Relaxed structures from a DFT study of a free-standing (001) film of 6 cation layers cut from polar orthorhombic (Pca21) Hf0.5Zr0.5O2; polar axis c, Hf and Zr in alternate planes, with 3 H2O taken up on each face per 26 Å² cell, faces named by its polarization as cut

They can include metastable forms, forms that only their symmetry keeps from distorting, and reference structures, such as a clean host or a free molecule. Many lattices were held, and may come from another functional. Learned potentials proposed many of the starting structures, and made any amorphous part.

A film (12 H, 6 Hf, 30 O and 6 Zr atoms), relaxed in r2SCAN+rVV10:
54
Lattice="5.0381 0 0 -0.0016 5.2489 0 0 0 34.9" pbc="T T F"
H 4.384 2.698 6.994
O 3.979 1.945 7.433
H 4.536 1.773 8.22
H 2.555 1.981 8.782
H 2.805 4.552 8.752
O 2.259 2.084 9.701
H 1.117 3.15 9.69
O 2.917 4.729 9.69
H 4.048 0.559 9.782
O 4.759 1.243 9.942
O 0.421 3.84 9.899
Hf 1.336 0.327 10.879
Zr 3.85 3.025 10.995
O 2.41 1.593 12.101
O 2.577 4.24 12.094
O 0.063 4.759 12.317
O 4.867 2.148 12.504
Hf 3.643 0.542 13.431
Zr 1.387 3.16 13.455
O 2.716 2.131 14.572
O 2.313 4.771 14.579
O 4.893 0.889 15.029
O 0.137 3.532 15.048
Zr 3.945 2.392 16.2
Hf 1.069 5.02 16.206
O 2.49 1.006 17.151
O 2.515 3.652 17.152
O 5.035 1.161 17.596
O 5.009 3.808 17.606
Zr 1.442 2.425 18.54
Hf 3.571 5.05 18.543
O 2.875 1.479 19.618
O 2.175 4.098 19.65
O 0.347 2.46 20.283
O 4.693 5.087 20.269
Zr 3.957 1.517 21.368
Hf 1.039 4.123 21.37
O 2.467 0.146 22.236
O 2.515 2.78 22.306
O 0.002 0.275 22.793
O 4.972 2.929 22.768
Zr 1.456 1.536 23.688
Hf 3.553 4.22 23.685
O 2.892 0.653 24.707
O 2.019 3.325 24.725
H 4.257 1.151 25.242
H 1.283 3.776 25.214
O 0.128 1.549 25.426
O 4.708 4.013 25.401
H 4.955 2.527 25.608
H 4.318 4.399 26.214
H 2.727 0.308 26.556
O 3.093 5.118 27.346
H 3.403 0.587 27.906

A film (12 H, 6 Hf, 30 O and 6 Zr atoms), relaxed in r2SCAN+rVV10:
54
Lattice="5.0381 0 0 -0.0016 5.2489 0 0 0 35" pbc="T T F"
H 4.148 3.821 7.019
O 3.87 3.197 7.694
H 4.553 3.261 8.404
H 2.354 1.352 9.076
H 2.783 3.934 9.083
H 0.996 2.605 9.894
H 3.969 5.243 9.946
O 2.146 1.507 10.003
O 0.291 3.297 10.015
O 2.798 4.141 10.033
O 4.683 0.669 10.075
Zr 3.77 2.395 11.199
Hf 1.2 5.018 11.155
O 2.544 0.823 12.389
O 2.415 3.465 12.404
O 4.929 4.004 12.428
O 0.025 1.365 12.471
Zr 1.243 2.431 13.716
Hf 3.743 5.064 13.706
O 5 0.819 14.997
O 2.498 1.374 14.955
O 5.026 3.465 14.984
O 2.501 4.017 14.965
Zr 3.763 2.407 16.239
Hf 1.227 5.025 16.235
O 2.492 0.807 17.487
O 5.003 1.367 17.525
O 2.489 3.451 17.495
O 5.009 4.011 17.508
Zr 1.244 2.407 18.77
Hf 3.745 5.041 18.769
O 2.518 1.356 20.005
O 5.008 3.44 20.037
O 2.488 3.993 20.027
O 5.016 0.804 20.055
Zr 3.758 2.388 21.309
Hf 1.22 4.997 21.282
O 2.408 0.812 22.537
O 4.926 1.348 22.64
O 2.55 3.454 22.583
O 0.022 3.989 22.582
Hf 3.713 5.045 23.804
Zr 1.247 2.412 23.854
O 2.814 1.504 24.927
O 0.267 0.659 25.022
O 4.656 3.317 24.956
O 2.167 4.163 24.996
H 3.518 2.191 25.052
H 1.448 4.84 25.117
H 0.041 0.791 25.949
H 4.661 3.523 25.907
H 2.928 4.207 26.596
O 3.616 4.261 27.303
H 3.332 3.642 27.981

A film (12 H, 6 Hf, 30 O and 6 Zr atoms), relaxed in r2SCAN+rVV10:
54
Lattice="5.0381 0 0 -0.0016 5.2489 0 0 0 34.9" pbc="T T F"
H 3.953 1.947 7.023
O 3.603 1.221 7.545
H 4.254 1.075 8.267
H 2.338 1.335 8.982
H 2.602 3.943 8.959
H 0.952 2.574 9.827
O 2.095 1.469 9.915
O 2.759 4.114 9.893
H 3.928 5.171 9.854
O 4.635 0.62 9.953
O 0.256 3.266 9.98
Zr 3.717 2.374 11.084
Hf 1.16 4.989 11.071
O 2.501 0.803 12.3
O 2.361 3.448 12.276
O 5.021 1.344 12.353
O 4.883 3.991 12.359
Zr 1.185 2.424 13.607
Hf 3.703 5.062 13.618
O 4.959 0.821 14.894
O 2.449 1.374 14.855
O 4.985 3.459 14.899
O 2.453 4.011 14.856
Zr 3.709 2.406 16.14
Hf 1.184 5.021 16.135
O 2.448 0.809 17.386
O 4.958 1.37 17.423
O 2.442 3.456 17.392
O 4.966 4.016 17.416
Zr 1.192 2.416 18.669
Hf 3.704 5.05 18.671
O 2.476 1.367 19.901
O 4.968 3.45 19.942
O 2.447 4.002 19.928
O 4.976 0.813 19.954
Zr 3.715 2.396 21.209
Hf 1.185 5.011 21.183
O 2.382 0.825 22.433
O 4.897 1.364 22.537
O 2.522 3.469 22.486
O 5.033 4.004 22.488
Hf 3.685 5.06 23.705
Zr 1.214 2.431 23.755
O 2.787 1.521 24.822
O 0.241 0.676 24.921
H 3.49 2.208 24.95
O 4.63 3.334 24.86
O 2.142 4.179 24.9
H 1.424 4.857 25.02
H 0.016 0.809 25.848
H 4.635 3.539 25.811
H 2.909 4.218 26.501
O 3.598 4.267 27.207
H 3.321 3.638 27.877

A film (12 H, 6 Hf, 30 O and 6 Zr atoms), relaxed in r2SCAN+rVV10:
54
Lattice="5.0381 0 0 -0.0016 5.2489 0 0 0 34.7" pbc="T T F"
H 3.984 1.785 6.993
O 3.654 1.073 7.547
H 4.316 0.966 8.266
H 2.698 3.919 8.946
H 2.419 1.27 8.986
H 1.032 2.527 9.823
O 2.177 1.417 9.918
O 2.84 4.064 9.886
H 4.01 5.12 9.871
O 4.716 0.57 9.963
O 0.336 3.217 9.979
Zr 3.799 2.326 11.084
Hf 1.25 4.939 11.072
O 2.584 0.755 12.307
O 2.436 3.399 12.261
O 0.063 1.305 12.365
O 4.962 3.95 12.358
Zr 1.271 2.393 13.609
Hf 3.811 5.043 13.624
O 2.548 3.992 14.849
O 0.02 0.809 14.904
O 2.548 1.356 14.86
O 0.044 3.448 14.9
Zr 3.804 2.398 16.141
Hf 1.296 5.01 16.138
O 2.547 0.809 17.392
O 0.016 1.376 17.435
O 2.538 3.455 17.385
O 0.029 4.018 17.42
Zr 1.294 2.423 18.674
Hf 3.817 5.064 18.675
O 2.585 1.379 19.908
O 2.555 4.015 19.924
O 0.048 0.825 19.961
O 0.041 3.464 19.951
Zr 3.823 2.413 21.212
Hf 1.3 5.024 21.189
O 2.49 0.849 22.442
O 5.007 1.39 22.539
O 2.628 3.492 22.479
O 0.105 4.027 22.502
Hf 3.799 5.09 23.71
Zr 1.327 2.456 23.76
O 2.901 1.553 24.83
O 0.357 0.702 24.907
O 4.745 3.358 24.898
O 2.249 4.208 24.889
H 3.594 2.24 25.003
H 1.531 4.89 24.989
H 0.104 0.771 25.836
H 4.88 3.619 25.818
H 3.075 4.501 26.479
O 3.764 4.66 27.163
H 3.421 0.123 27.707

A film (12 H, 6 Hf, 30 O and 6 Zr atoms), relaxed in r2SCAN+rVV10:
54
Lattice="5.0381 0 0 -0.0016 5.2489 0 0 0 35.2" pbc="T T F"
H 4.365 4.246 7.007
O 4.025 3.69 7.712
H 4.68 3.769 8.445
H 2.531 2.024 9.03
H 2.929 4.542 9.03
O 2.262 2.133 9.949
H 1.105 3.177 9.912
H 4.036 0.646 10.043
O 2.909 4.771 9.973
O 0.397 3.876 10.065
O 4.755 1.305 10.236
Hf 1.324 0.35 11.106
Zr 3.852 3.065 11.273
O 2.378 1.612 12.344
O 2.529 4.252 12.361
O 0.009 4.748 12.514
O 4.829 2.16 12.795
Hf 3.607 0.544 13.673
Zr 1.363 3.161 13.718
O 2.684 2.124 14.826
O 2.282 4.773 14.836
O 4.855 0.874 15.283
O 0.107 3.526 15.306
Zr 3.919 2.382 16.456
Hf 1.038 5.013 16.463
O 2.461 1 17.405
O 2.486 3.642 17.407
O 5.008 1.152 17.853
O 4.981 3.795 17.861
Zr 1.417 2.415 18.803
Hf 3.542 5.039 18.79
O 2.847 1.462 19.878
O 2.139 4.1 19.9
O 4.664 5.062 20.514
O 0.323 2.45 20.552
Zr 3.946 1.482 21.624
Hf 1.026 4.121 21.628
O 2.509 2.773 22.493
O 2.455 0.122 22.561
O 0.002 0.259 23.019
O 4.976 2.896 23.056
Hf 3.527 4.147 23.917
Zr 1.428 1.573 23.971
O 3.001 0.665 24.966
O 2.114 3.253 24.976
H 3.717 1.109 25.488
H 0.722 3.741 25.474
O 4.844 4.129 25.64
O 0.293 1.346 25.711
H 0.014 5.095 25.871
H 0.677 1.74 26.523
H 2.28 2.914 26.784
O 1.953 2.473 27.593
H 1.726 3.189 28.193

A film (12 H, 6 Hf, 30 O and 6 Zr atoms), relaxed in r2SCAN+rVV10:
54
Lattice="5.0381 0 0 -0.0016 5.2489 0 0 0 35" pbc="T T F"
H 4.383 4.185 6.976
O 4.022 3.681 7.71
H 4.681 3.77 8.439
H 2.542 2.044 9.021
H 2.933 4.561 9.019
O 2.269 2.152 9.939
H 1.113 3.195 9.902
H 4.043 0.664 10.032
O 2.917 4.789 9.962
O 0.405 3.893 10.052
O 4.761 1.323 10.228
Hf 1.332 0.368 11.094
Zr 3.86 3.083 11.263
O 2.385 1.629 12.332
O 2.536 4.269 12.348
O 0.016 4.763 12.502
O 4.836 2.176 12.785
Hf 3.613 0.559 13.661
Zr 1.371 3.177 13.706
O 2.693 2.14 14.814
O 2.287 4.789 14.823
O 4.859 0.882 15.273
O 0.118 3.534 15.296
Zr 3.926 2.391 16.445
Hf 1.045 5.023 16.452
O 2.467 1.011 17.39
O 2.494 3.653 17.393
O 5.017 1.16 17.843
O 4.986 3.803 17.85
Zr 1.424 2.426 18.79
Hf 3.549 5.049 18.776
O 2.871 1.485 19.856
O 2.129 4.123 19.879
O 0.346 2.442 20.546
O 4.654 5.053 20.509
Zr 3.953 1.485 21.611
Hf 1.033 4.124 21.615
O 2.461 0.132 22.542
O 2.518 2.781 22.474
O 0.013 0.26 23.006
O 4.98 2.895 23.046
Hf 3.531 4.155 23.897
Zr 1.436 1.578 23.956
O 3.038 0.697 24.932
O 2.099 3.281 24.946
H 3.767 1.127 25.447
H 0.706 3.726 25.461
O 4.825 4.108 25.631
O 0.337 1.321 25.714
H 0.005 5.062 25.882
H 0.76 1.702 26.515
H 2.296 2.982 26.772
O 1.906 2.604 27.584
H 2.623 2.142 28.024

A film (12 H, 6 Hf, 30 O and 6 Zr atoms), relaxed in r2SCAN+rVV10:
54
Lattice="5.0381 0 0 -0.0016 5.2489 0 0 0 34.8" pbc="T T F"
H 4.288 4.277 6.99
O 3.953 3.706 7.685
H 4.61 3.775 8.418
H 2.46 2.009 9.015
H 2.862 4.533 9.015
O 2.194 2.12 9.934
H 1.037 3.166 9.892
H 3.971 0.63 10.022
O 0.33 3.864 10.042
O 2.842 4.757 9.96
O 4.69 1.29 10.209
Hf 1.256 0.336 11.091
Zr 3.787 3.048 11.251
O 2.324 1.588 12.327
O 2.462 4.228 12.342
O 4.981 4.727 12.492
O 4.776 2.138 12.764
Hf 3.552 0.523 13.653
Zr 1.303 3.138 13.7
O 2.619 2.1 14.81
O 2.234 4.749 14.819
O 4.812 0.883 15.249
O 0.038 3.534 15.273
Zr 3.859 2.384 16.427
Hf 0.982 5.014 16.434
O 2.407 0.99 17.39
O 2.428 3.636 17.385
O 4.946 1.158 17.816
O 4.928 3.804 17.83
Zr 1.357 2.41 18.769
Hf 3.49 5.037 18.777
O 2.732 1.419 19.882
O 2.149 4.034 19.904
O 0.195 2.511 20.469
O 4.666 5.14 20.468
Zr 3.872 1.516 21.598
Hf 0.959 4.113 21.586
O 2.396 0.13 22.462
O 2.421 2.787 22.573
O 4.956 0.248 23.005
O 4.906 2.91 22.975
Hf 3.472 4.204 23.865
Zr 1.356 1.492 23.971
O 2.758 0.514 24.968
O 2.161 3.139 25.047
H 4.209 1.166 25.498
O 0.083 1.53 25.591
O 4.607 3.956 25.692
H 4.864 2.956 25.79
H 2.101 3.305 25.996
H 0.232 4.492 26.179
H 2.16 0.076 26.504
O 1.696 4.818 27.218
H 1.332 0.231 27.81
